Relaxed structures: amorphous SiO2/HfO2 with an oxide layer of 75% Zr and 25% Te

Each slab has the added oxide between SiO2 below and HfO2 above. Learned potentials melted, quenched and relaxed it. DFT then relaxed only its middle, for up to 12 steps.

A slab (Hf24O112Si24Te2Zr6), relaxed in r2SCAN:
168
Lattice="10.5 0 0 0 10.5 0 0 0 29" pbc="T T F"
O 1.498 8.148 5.017
O 4.139 8.991 5.147
O 9.318 9.075 5.119
O 3.448 6.298 5.437
O 6.758 9.815 5.386
Si 2.994 7.885 5.62
Si 0.307 8.926 5.808
O 0.81 10.486 5.911
Si 8.231 9.89 6.045
Si 5.265 9.789 6.073
O 5.073 0.924 6.247
O 8.931 0.849 6.436
O 4.364 3.748 6.478
O 0.397 2.699 6.689
Si 3.603 5.219 6.698
Si 0.012 1.104 6.8
Si 4.455 2.186 7.084
O 2.082 4.79 7.128
O 2.825 8.132 7.228
O 10.45 8.149 7.226
O 2.952 1.601 7.283
O 5.263 8.869 7.45
O 8.076 9.159 7.478
Si 1.056 3.74 7.798
O 4.382 6.175 7.805
O 8.307 6.559 7.897
Si 4.171 7.804 8.086
Si 9.045 8.014 8.056
O 0.596 0.721 8.298
O 5.297 2.321 8.483
Si 2.056 1.378 8.616
O 6.665 4.502 8.598
O 10.365 4.466 8.604
O 1.784 2.921 9.017
Si 7.536 5.765 9.141
O 9.855 7.479 9.442
Si 5.801 3.468 9.5
Si 10.16 5.798 9.61
O 3.99 8.127 9.65
O 2.734 0.526 9.768
O 6.612 6.756 10.02
O 4.465 4.075 10.193
O 8.714 5.309 10.176
O 0.99 5.718 10.488
O 6.729 2.843 10.662
Te 7.736 0.341 10.818
O 7.37 8.989 10.974
Si 3.855 8.216 11.277
Si 2.816 0.64 11.38
Si 6.783 7.515 11.476
O 3.537 2.047 11.729
Si 3.957 3.635 11.686
O 2.673 7.252 11.781
O 3.576 9.759 11.765
Si 1.753 5.918 11.9
O 9.117 0.485 11.987
O 5.252 7.763 11.97
O 1.35 0.693 12.098
O 2.781 4.65 12.107
O 6.674 1.084 12.278
Si 6.741 2.91 12.405
O 8.162 3.739 12.533
O 7.668 6.688 12.53
O 5.291 3.686 12.624
O 0.576 6.042 13.007
Si 0.883 1.242 13.543
Zr 8.893 5.326 13.525
O 1.188 2.814 13.663
O 7.67 9.177 13.778
Zr 7.964 0.559 14.07
O 6.883 2.422 14.109
O 9.994 0.9 14.372
O 1.914 8.276 14.432
O 1.772 0.391 14.627
O 9.359 6.965 14.808
O 7.405 4.888 14.942
O 4.167 10.101 14.867
Si 1.268 3.77 15.017
O 10.358 4.612 15.05
O 2.265 5.061 14.995
Si 2.675 9.555 15.03
Hf 0.935 6.613 15.223
Zr 7.826 8.057 15.388
Si 7.174 3.368 15.472
O 6.873 0.209 15.717
O 5.671 7.8 15.85
Te 4.59 6.216 15.928
O 8.499 2.722 16.142
Zr 5.104 0.75 16.248
O 1.756 2.784 16.198
O 9.264 9.319 16.214
Zr 0.316 0.1 16.326
O 5.773 2.996 16.28
O 2.972 7.038 16.479
O 2.215 9.666 16.618
O 0.457 7.167 17.178
O 7.703 7.234 17.422
O 0.069 1.421 17.727
O 5.299 6.021 17.653
O 4.838 9.96 17.745
O 3.995 1.775 17.818
O 0.322 4.036 18.097
O 7.403 4.274 18.119
O 7.168 1.749 18.181
Zr 8.977 2.878 18.174
Hf 2.176 2.996 18.221
Hf 2.099 8.123 18.179
O 0.404 9.49 18.188
O 3.734 4.271 18.273
Hf 5.9 8.195 18.264
Hf 9.214 8.3 18.296
O 7.515 9.496 18.302
Hf 5.597 3.106 18.438
O 3.968 7.789 18.814
O 2.004 6.527 19.429
Hf 3.982 0.305 19.525
O 2.12 1.425 19.507
O 9.301 6.678 19.511
Hf 0.41 5.308 19.635
Hf 7.536 5.574 19.616
Hf 4.085 5.859 19.573
Hf 0.359 0.366 19.677
Hf 7.309 0.422 19.685
O 9.14 1.495 19.781
O 6.038 6.888 19.838
O 5.476 1.609 19.93
O 2.216 9.44 19.944
O 1.984 4.046 20.104
O 9.112 4.168 20.08
O 5.67 4.371 20.057
O 9.252 9.416 20.099
O 5.655 9.527 20.084
O 0.418 0.111 21.728
O 3.903 0.103 21.722
O 7.423 0.105 21.727
O 0.419 5.36 21.723
O 3.919 5.356 21.726
O 7.401 5.359 21.728
O 0.413 2.837 21.925
O 3.912 2.827 21.909
O 7.407 2.833 21.915
O 0.418 8.083 21.915
O 3.916 8.079 21.917
O 7.419 8.083 21.925
Hf 2.166 3.95 22.206
Hf 9.16 3.948 22.208
Hf 5.658 3.952 22.21
Hf 2.167 9.2 22.208
Hf 5.666 9.194 22.207
Hf 9.169 9.202 22.214
Hf 0.414 1.364 23.311
Hf 3.91 1.363 23.304
Hf 7.41 1.366 23.306
Hf 0.418 6.616 23.306
Hf 3.915 6.612 23.31
Hf 7.414 6.612 23.312
O 2.162 0.072 23.683
O 5.66 0.072 23.67
O 9.168 0.074 23.685
O 2.167 2.514 23.734
O 5.657 2.513 23.734
O 9.156 2.513 23.733
O 2.167 5.323 23.677
O 5.66 5.32 23.688
O 9.163 5.323 23.674
O 2.165 7.765 23.736
O 5.664 7.762 23.737
O 9.17 7.762 23.737

A slab (Hf24O112Si24Te2Zr6), relaxed in r2SCAN:
168
Lattice="10.5 0 0 0 10.5 0 0 0 30" pbc="T T F"
O 9.98 6.447 5.456
O 8.835 9.25 5.477
O 1.002 4.284 5.802
O 8.344 1.584 5.883
Si 9.176 7.733 6.095
O 3.7 4.014 6.22
O 8.813 4.104 6.198
O 4.013 0.08 6.258
O 2.123 1.965 6.323
Si 10.143 5.045 6.297
O 7.734 7.048 6.287
O 5.351 8.254 6.25
Si 8.335 0.041 6.406
O 6.27 3.27 6.468
Si 2.203 3.553 6.628
Si 7.845 2.907 6.719
O 1.362 9.98 6.682
O 6.756 10.362 6.745
O 5.545 5.747 6.838
Si 2.582 0.539 6.91
Si 5.262 9.753 6.874
Si 5.084 4.227 7.036
Si 6.294 7.138 6.968
O 10.095 8.07 7.391
O 9.394 0.018 7.661
Si 0.196 9.522 7.747
O 10.331 5.324 7.899
O 1.98 3.914 8.216
O 7.871 2.614 8.334
O 2.798 0.661 8.509
O 6.611 7.559 8.515
O 4.989 9.603 8.461
O 4.756 4.007 8.605
Si 0.583 4.335 8.945
O 10.26 2.956 9.118
O 0.914 9.46 9.195
Si 5.902 8.675 9.457
Si 8.786 2.714 9.632
Si 2.239 10.244 9.746
O 7 9.737 10.004
Si 4.327 4.338 10.164
O 3.117 9.038 10.302
O 8.74 1.285 10.408
O 8.503 4.101 10.493
O 0.548 4.881 10.464
O 3.667 5.814 10.471
O 5.132 7.821 10.562
O 3.456 2.988 10.699
Si 7.469 0.422 10.965
O 2.046 0.831 11.026
Si 3.526 7.518 10.965
O 5.685 4.205 11.073
O 1.748 7.205 11.137
O 6.362 1.601 11.166
Si 9.6 5.1 11.204
O 9.463 6.746 11.189
O 10.363 9.417 11.618
Si 3.3 1.832 11.869
Si 6.07 2.962 12.021
Te 0.322 7.699 12.217
O 7.832 10.172 12.338
O 3.96 0.34 12.556
O 3.685 7.96 12.591
Zr 0.383 0.58 12.72
O 9.568 4.703 12.77
O 9.627 2.107 12.867
O 2.083 2.261 12.948
O 4.714 2.522 12.861
O 7.26 3.343 13.036
Si 3.333 9.405 13.191
O 1.766 9.657 13.448
Si 8.84 3.4 13.465
Si 7.909 10.08 13.944
O 9.547 10.175 14.26
O 6.951 0.788 14.468
Hf 4.982 0.971 14.637
Si 2.038 2.439 14.59
O 7.429 8.691 14.6
O 4.167 9.609 14.605
O 0.872 1.341 14.882
O 8.978 3.575 15.052
O 1.343 3.77 15.149
O 3.478 2.191 15.2
Te 3.079 5.692 15.57
O 2.806 7.55 15.635
Zr 0.005 10.388 16.144
Hf 10.331 3.305 16.463
Hf 7.463 8.152 16.525
O 5.03 0.44 16.588
O 4.622 5.444 16.604
Zr 3.765 9.084 16.637
O 8.419 6.493 16.747
O 9.416 1.478 16.784
O 5.444 7.955 16.849
O 1.921 10.188 16.775
O 1.887 5.431 17.007
O 8.927 9.429 16.959
O 9.86 4.414 18.044
O 0.85 2.409 18.133
Zr 5.3 6.337 18.338
O 6.883 9.989 18.343
O 3.405 7.572 18.39
Hf 8.587 0.57 18.488
O 3.584 2.111 18.532
O 7.084 2.053 18.462
O 3.699 10.06 18.522
O 7.133 7.455 18.611
O 0.081 10.338 18.55
Hf 1.938 0.738 18.708
Zr 5.327 0.914 18.651
O 0.131 7.203 18.682
Zr 8.739 6.076 18.752
O 6.74 4.944 18.89
Hf 1.935 6.18 18.878
O 3.884 5.15 19.268
Hf 0.031 3.346 19.851
Hf 3.412 3.39 20.043
Hf 7.25 3.372 19.999
O 1.593 4.592 20.045
Hf 0.034 8.751 20.032
Hf 3.613 8.764 20.114
Hf 6.988 8.79 20.099
O 8.927 2.002 20.234
O 8.749 9.836 20.151
O 1.841 9.855 20.238
O 8.903 4.578 20.29
O 5.335 10.056 20.346
O 5.333 2.464 20.414
O 5.274 7.399 20.405
O 1.785 2.06 20.482
O 8.82 7.359 20.515
O 1.921 7.385 20.553
O 0.074 3.26 22.139
O 3.573 3.258 22.142
O 7.077 3.263 22.145
O 3.588 8.512 22.15
O 0.079 8.509 22.151
O 7.083 8.514 22.155
O 0.079 0.735 22.333
O 3.579 0.736 22.34
O 7.079 0.739 22.346
O 0.079 5.988 22.338
O 3.579 5.989 22.337
O 7.079 5.989 22.344
Hf 1.828 1.853 22.624
Hf 5.328 1.854 22.631
Hf 8.83 1.854 22.627
Hf 1.83 7.104 22.632
Hf 5.33 7.106 22.636
Hf 8.83 7.108 22.637
Hf 0.077 4.518 23.722
Hf 3.575 4.519 23.724
Hf 7.077 4.519 23.729
Hf 0.081 9.772 23.729
Hf 3.58 9.77 23.731
Hf 7.08 9.772 23.736
O 1.826 3.229 24.092
O 5.326 3.229 24.098
O 8.828 3.23 24.096
O 1.832 8.48 24.101
O 5.331 8.482 24.106
O 8.831 8.481 24.109
O 1.827 0.422 24.155
O 5.327 0.421 24.16
O 8.834 0.423 24.157
O 1.828 5.668 24.153
O 5.325 5.668 24.16
O 8.83 5.669 24.157

A slab (Hf24O112Si24Te2Zr6), relaxed in r2SCAN:
168
Lattice="10.5 0 0 0 10.5 0 0 0 29" pbc="T T F"
O 6.786 10.088 5.094
O 1.712 0.873 5.223
O 9.535 0.22 5.299
O 4.285 0.281 5.287
O 4.627 8.132 5.354
O 3.583 2.873 5.646
O 4.343 5.45 5.601
O 7.779 2.079 5.654
O 2.183 6.984 5.669
Si 5.308 9.598 5.705
Si 8.001 0.454 5.832
Si 3.167 1.306 5.855
Si 0.483 0.132 6.034
O 9.868 6.897 5.979
Si 3.774 6.914 6.065
O 8.024 4.979 6.245
O 0.832 9.074 6.308
Si 4.42 4.039 6.429
Si 0.841 7.464 6.457
Si 7.532 3.424 6.577
O 5.934 3.531 6.636
Si 8.569 6.41 6.868
O 7.524 7.674 7.11
O 5.565 9.463 7.302
O 7.997 10.326 7.361
O 0.487 0.898 7.481
O 3.092 1.121 7.46
O 3.866 6.94 7.71
O 8.294 2.97 7.929
O 3.903 4.361 7.943
Si 7.041 9.083 7.863
O 1.005 6.893 7.981
Si 1.804 0.98 8.426
O 9.058 6.115 8.378
Si 3.947 5.738 8.816
O 1.794 2.534 9.096
Si 10.489 6.225 9.114
O 6.504 1.904 9.431
Si 8.112 2.292 9.381
O 6.872 8.824 9.445
O 0.315 4.669 9.481
O 2.128 10.32 9.496
O 2.666 5.358 9.723
O 5.254 6.026 9.699
O 9.08 1.055 9.762
Si 1.718 3.97 9.839
O 4.269 8.978 10.325
O 4.225 1.069 10.523
O 10.365 7.06 10.496
Si 5.405 2.129 10.585
O 8.347 3.41 10.553
O 4.59 3.532 10.613
Si 5.855 8.864 10.72
Si 3.289 10.238 10.652
Si 9.826 0.639 11.188
O 10.096 9.523 11.231
Si 5.529 6.016 11.291
O 0.707 1.394 11.361
O 2.08 3.731 11.446
O 6.268 10.109 11.622
O 6.748 5.069 11.717
O 5.959 7.524 11.651
Si 10.397 8.044 11.791
Si 7.492 3.65 11.886
Si 3.653 3.986 11.898
O 6.369 2.378 11.957
O 4.213 5.508 12.146
O 2.718 10.279 12.153
O 8.792 1.041 12.369
O 1.368 7.758 12.487
Zr 2.015 1.662 12.935
O 9.306 7.711 12.949
O 3.71 2.934 13.099
Zr 7.05 0.527 13.18
O 8.175 3.733 13.322
Te 2.682 8.23 13.798
O 0.418 2.257 13.878
O 7.474 9.244 14.139
Si 8.527 8.004 14.353
O 5.576 0.868 14.54
O 2.673 1.058 14.75
Zr 9.31 2.76 14.734
O 2.929 6.552 14.684
O 7.748 6.591 14.696
Te 6.462 5.228 14.827
O 8.124 1.162 15.054
O 1.578 8.923 15.08
O 4.256 3.918 15.618
O 9.417 8.362 15.636
Hf 4.096 1.929 15.681
O 10.3 4.122 15.769
O 7.39 4.041 15.917
Zr 6.862 10.37 16.087
O 5.935 8.647 16.305
Zr 3.474 5.599 16.384
O 5.7 5.882 16.502
O 0 0.371 16.792
Hf 0.469 8.891 16.852
O 5.46 1.081 16.997
O 1.282 6.937 17.276
Zr 0.242 5.05 17.402
O 2.964 2.117 17.565
O 2.358 4.697 17.716
O 8.834 5.641 17.725
Hf 7.017 4.671 17.98
O 3.85 6.852 18.029
Hf 5.575 7.806 18.011
O 7.548 10.426 18.03
Hf 1.113 1.29 18.096
O 2.017 9.919 18.123
O 7.879 2.817 18.187
O 0.209 3.241 18.498
O 9.795 8.499 18.584
O 5.371 3.548 18.664
Hf 6.284 1.551 18.751
O 6.779 6.499 18.855
O 5.037 9.338 19.05
Hf 2.183 6.476 19.29
Hf 3.51 3.016 19.438
O 0.242 5.957 19.467
O 10.159 0.979 19.555
Hf 8.829 6.646 19.594
Hf 8.81 9.958 19.569
Hf 9.171 2.819 19.734
Hf 3.353 10.068 19.69
O 4.686 1.332 19.845
O 2.25 1.397 20.042
O 8.064 4.661 20.042
O 7.708 1.282 20.218
O 2.661 4.727 20.195
O 2.425 8.272 20.173
O 7.82 8.333 20.228
O 3.694 3.027 21.81
O 8.945 3.023 21.806
O 3.694 6.526 21.809
O 8.943 6.522 21.807
O 3.694 10.024 21.809
O 8.943 10.022 21.807
O 1.165 3.023 22.006
O 6.416 3.022 22.004
O 1.166 6.525 22.004
O 6.415 6.522 22.002
O 1.166 10.025 22.005
O 6.415 10.023 22.003
Hf 2.278 1.274 22.293
Hf 7.528 1.273 22.289
Hf 2.279 4.776 22.293
Hf 7.529 4.773 22.289
Hf 2.28 8.275 22.292
Hf 7.528 8.274 22.29
Hf 4.943 3.023 23.394
Hf 10.191 3.022 23.393
Hf 4.942 6.522 23.393
Hf 10.191 6.522 23.392
Hf 4.942 10.022 23.394
Hf 10.192 10.022 23.394
O 0.836 1.272 23.817
O 3.644 1.276 23.767
O 6.087 1.273 23.816
O 8.894 1.276 23.765
O 0.835 4.773 23.815
O 3.644 4.779 23.769
O 6.087 4.772 23.815
O 8.894 4.774 23.765
O 0.836 8.273 23.817
O 3.645 8.276 23.768
O 6.088 8.272 23.813
O 8.894 8.274 23.765

A slab (Hf24O112Si24Te2Zr6), relaxed in r2SCAN:
168
Lattice="10.5 0 0 0 10.5 0 0 0 29" pbc="T T F"
O 10.209 9.089 5.095
O 7.659 10.104 5.086
O 9.969 1.146 5.183
O 5.818 1.536 5.2
O 5.078 9.391 5.16
O 4.571 6.675 5.276
O 2.568 8.235 5.296
O 1.618 2.688 5.446
O 4.926 4.071 5.647
Si 9.177 10.267 5.616
Si 6.171 0 5.661
O 2.42 5.132 5.687
Si 4.148 8.184 5.75
O 7.561 3.459 5.835
Si 1.2 8.951 5.81
O 1.77 10.483 5.821
Si 0.911 1.338 5.952
Si 6.017 2.934 6.04
Si 4.015 5.354 6.064
Si 1.333 4.062 6.28
O 10.188 4.301 6.287
Si 8.727 3.839 6.924
O 0.701 8.116 7.114
O 6.209 0.022 7.291
O 9.097 10.41 7.256
O 4.386 8.223 7.372
O 0.667 1.459 7.551
O 5.759 2.565 7.61
O 4.184 5.686 7.673
O 1.819 3.884 7.802
O 8.077 5.046 7.785
O 8.884 2.545 7.898
Si 9.695 1.157 8.142
Si 5.887 1.155 8.401
Si 4.749 7.035 8.433
O 6.361 6.863 8.643
Si 0.97 7.788 8.648
O 1.175 6.205 8.681
Si 1.644 4.749 9.121
Si 7.251 5.582 9.084
O 4.576 0.729 9.3
O 10.063 8.109 9.396
O 2.144 8.57 9.384
O 7.063 1.151 9.554
O 9.655 0.895 9.714
O 6.21 4.53 9.725
O 4.325 7.425 9.926
O 2.995 4.881 9.976
O 0.522 4.111 10.111
O 8.257 5.88 10.33
Si 8.247 0.629 10.516
O 4.627 2.834 10.688
Si 3.056 8.122 10.65
Si 4.128 1.318 10.771
Si 9.656 8.685 10.845
O 8.256 9.522 10.751
O 2.544 1.395 11.051
Si 5.594 4.008 11.12
O 0.404 9.534 11.38
Si 3.057 5.373 11.518
O 3.31 9.401 11.544
O 2.509 6.9 11.599
Si 0.571 3.993 11.716
O 8.331 1.36 11.95
O 4.611 5.136 11.934
Si 8.722 6.083 11.851
O 9.435 7.511 11.923
O 4.965 0.761 12.116
O 0.202 2.492 12.159
Zr 1.447 0.335 12.324
O 6.595 3.715 12.303
O 1.999 4.443 12.329
O 9.898 4.977 12.322
Si 9.428 1.828 13.062
O 7.787 5.911 13.147
Te 4.596 9.852 13.352
O 10.357 0.634 13.624
O 2.775 10.251 13.777
Zr 5.953 4.684 14.029
O 8.827 2.883 14.094
Zr 9.178 4.883 14.529
O 4.581 5.967 14.658
O 5.26 0.303 14.922
O 5.199 3.16 14.896
O 0.488 4.293 15.022
O 2.555 1.665 15.328
O 0.889 8.631 15.271
O 7.38 4.985 15.543
O 3.711 8.667 15.7
O 9.437 6.446 15.873
Zr 2.037 10.12 15.91
Zr 1.168 2.814 16.102
O 6.298 7.96 16.086
Zr 4.35 2.305 16.441
Hf 4.226 6.814 16.351
O 0.321 0.913 16.492
Hf 5.328 9.64 16.658
Hf 7.581 6.58 16.85
Hf 0.503 7.465 16.792
O 2.347 6.402 16.936
O 2.982 3.686 16.972
Te 9.007 0.308 17.173
O 3.63 0.345 17.268
O 8.403 2.065 17.521
O 5.678 5.944 17.502
O 1.491 9.185 17.736
O 9.498 8.426 17.789
O 5.669 2.467 17.904
O 6.85 10.106 17.858
O 0.756 3.208 17.987
O 4.575 8.59 18.333
Hf 2.163 4.898 18.48
O 0.396 6.01 18.533
O 7.967 5.892 18.657
O 9.687 0.38 18.977
Hf 7.2 2.462 19.168
Hf 2.912 9.714 19.186
O 3.804 5.493 19.325
Hf 5.736 5.832 19.579
Hf 0.275 2.346 19.717
Hf 10.478 8.99 19.665
Hf 5.987 9.568 19.703
O 9.131 3.504 19.786
O 4.403 0.158 19.942
Hf 9.537 5.667 19.921
O 1.505 0.558 20.051
O 6.6 4.134 20.142
O 1.781 8.162 20.074
O 7.096 0.739 20.184
O 1.449 3.99 20.201
O 6.477 7.633 20.164
O 9.371 7.586 20.36
O 0.296 2.37 21.819
O 5.546 2.372 21.823
O 0.301 5.873 21.821
O 5.55 5.871 21.822
O 0.299 9.375 21.822
O 5.549 9.374 21.823
O 2.824 2.372 22.021
O 8.075 2.371 22.018
O 2.828 5.87 22.02
O 8.077 5.871 22.016
O 2.827 9.372 22.019
O 8.076 9.372 22.026
Hf 1.714 0.621 22.304
Hf 6.964 0.621 22.308
Hf 1.714 4.121 22.306
Hf 6.963 4.121 22.305
Hf 1.716 7.621 22.305
Hf 6.965 7.621 22.307
Hf 4.299 2.371 23.41
Hf 9.551 2.37 23.406
Hf 4.302 5.87 23.409
Hf 9.55 5.87 23.407
Hf 4.301 9.371 23.408
Hf 9.553 9.37 23.41
O 0.349 0.622 23.779
O 3.156 0.622 23.832
O 5.597 0.623 23.781
O 8.408 0.623 23.834
O 0.346 4.121 23.776
O 3.155 4.122 23.834
O 5.597 4.12 23.779
O 8.405 4.121 23.829
O 0.348 7.623 23.778
O 3.157 7.622 23.831
O 5.598 7.62 23.779
O 8.407 7.618 23.833

A slab (Hf24O112Si24Te2Zr6), relaxed in r2SCAN:
168
Lattice="10.5 0 0 0 10.5 0 0 0 30" pbc="T T F"
O 7.376 3.233 5.289
O 6.539 0.26 5.697
Si 7.037 1.801 6.074
O 9.09 5.178 6.189
O 6.461 5.6 6.243
Si 7.638 4.477 6.33
O 8.537 1.467 6.602
O 4.227 7.091 6.702
O 10.352 9.984 6.658
O 5.668 2.308 6.814
O 6.605 8.215 6.761
O 0.634 2.072 6.882
O 10.481 7.232 6.917
Si 6.073 9.755 6.913
Si 5.798 6.813 7.072
O 4.453 9.65 7.05
Si 9.944 0.983 7.188
O 2.06 8.692 7.184
O 3.15 3.108 7.279
O 0.946 4.693 7.29
Si 10.15 5.696 7.314
Si 0.469 8.68 7.434
Si 3.575 8.362 7.52
Si 1.544 3.213 7.62
O 7.687 3.846 7.828
Si 4.573 2.698 7.939
O 6.627 10.364 8.329
O 5.784 6.479 8.679
O 9.738 0.863 8.789
O 9.519 5.755 8.807
O 4.537 1.378 8.895
O 5.279 3.87 8.854
O 0.088 8.867 9.016
O 3.736 7.984 9.109
O 1.504 2.949 9.207
Si 6.876 3.673 9.212
Si 5.978 0.838 9.461
O 6.985 2.108 9.681
Si 10.027 10.176 9.818
Si 4.979 7.234 9.869
Si 8.78 5.798 10.245
O 7.588 4.667 10.272
O 8.224 7.292 10.264
O 6.011 8.329 10.496
Si 1.483 1.996 10.579
O 8.621 9.792 10.581
O 0.713 0.453 10.671
O 5.659 0.221 10.907
O 4.369 6.229 10.947
Si 7.567 8.555 10.957
O 2.989 1.71 11.092
O 9.643 5.717 11.603
O 0.695 2.822 11.718
Te 3.995 0.104 11.864
Si 3.606 5.692 12.294
O 1.999 5.906 12.399
O 3.632 4.103 12.557
O 7.571 8.623 12.571
O 4.603 9.055 12.977
O 4.931 1.244 13.057
Zr 1.668 4 13.175
Si 9.7 6.039 13.216
Te 10.025 1.042 13.31
O 4.343 6.473 13.523
O 8.125 6.324 13.741
O 10.366 7.427 13.764
O 10.392 4.772 13.875
Si 7.579 7.83 13.97
Si 4.572 7.939 14.122
O 0.82 2.081 14.196
O 0.264 10.156 14.353
O 8.704 1.398 14.621
Si 4.878 1.17 14.69
O 6.131 7.856 14.733
O 3.344 0.802 14.972
O 2.294 3.982 15.144
O 8.321 8.763 15.114
O 5.41 2.566 15.277
O 3.621 8.288 15.348
O 5.759 10.476 15.376
Zr 10.396 8.361 15.527
Zr 1.624 0.955 15.835
O 8.602 3.547 16.106
Si 8.888 1.961 16.166
O 5.999 5.428 16.331
Hf 6.633 3.579 16.393
O 0.788 6.655 16.403
O 1.499 9.464 16.404
Zr 1.964 5.087 16.634
Zr 6.742 9.341 16.553
O 7.569 1.391 16.933
O 10.233 1.436 16.906
O 3.54 6.268 17.104
O 2.367 2.024 17.315
O 9.387 8.158 17.344
Hf 3.065 8.496 17.263
Si 5.158 6.282 17.368
O 5.458 7.878 17.4
O 3.868 10.033 18.245
O 6.277 3.301 18.293
O 6.413 10.093 18.367
O 1.16 4.949 18.503
Zr 10.317 6.804 18.469
O 1.783 7.803 18.736
O 5.287 5.681 18.881
O 8.738 5.661 18.864
O 1.463 10.469 18.868
O 8.781 0.032 18.968
Hf 10.403 1.203 19.107
Hf 3.068 1.41 19.061
Hf 7.185 1.477 19.077
O 9.037 2.69 19.211
O 3.497 3.396 19.43
O 5.1 1.466 19.649
O 1.32 2.366 20.019
Hf 5.155 9.861 20.023
Hf 5.353 3.77 20.131
O 10.192 8.021 20.18
O 3.858 8.213 20.249
Hf 1.819 4.273 20.296
Hf 8.587 4.332 20.301
O 6.673 8.179 20.287
Hf 1.643 9.114 20.306
Hf 8.535 9.186 20.416
Hf 5.214 6.834 20.53
O 7.043 2.858 20.652
O 3.244 0.098 20.823
O 7.004 0.139 20.856
O 10.455 5.047 20.878
O 3.582 5.408 20.91
O 6.753 5.359 20.898
O 10.406 10.492 20.886
O 1.678 4.047 22.503
O 5.172 4.047 22.502
O 8.675 4.052 22.497
O 1.672 9.298 22.5
O 5.181 9.299 22.498
O 8.671 9.3 22.501
O 1.674 1.323 22.7
O 5.177 1.323 22.694
O 8.675 1.328 22.685
O 1.677 6.572 22.696
O 5.175 6.575 22.692
O 8.674 6.575 22.693
Hf 3.424 0.21 22.983
Hf 6.927 0.207 22.983
Hf 10.422 0.21 22.984
Hf 3.425 5.458 22.988
Hf 6.924 5.459 22.983
Hf 10.424 5.461 22.983
Hf 1.674 2.796 24.088
Hf 5.176 2.792 24.085
Hf 8.674 2.794 24.079
Hf 1.675 8.044 24.083
Hf 5.176 8.044 24.083
Hf 8.674 8.044 24.084
O 3.426 1.645 24.511
O 6.929 1.643 24.508
O 10.42 1.646 24.511
O 3.424 4.086 24.462
O 6.923 4.085 24.453
O 10.423 4.088 24.455
O 3.426 6.896 24.511
O 6.923 6.894 24.51
O 10.424 6.896 24.509
O 3.425 9.337 24.452
O 6.924 9.336 24.459
O 10.419 9.337 24.456
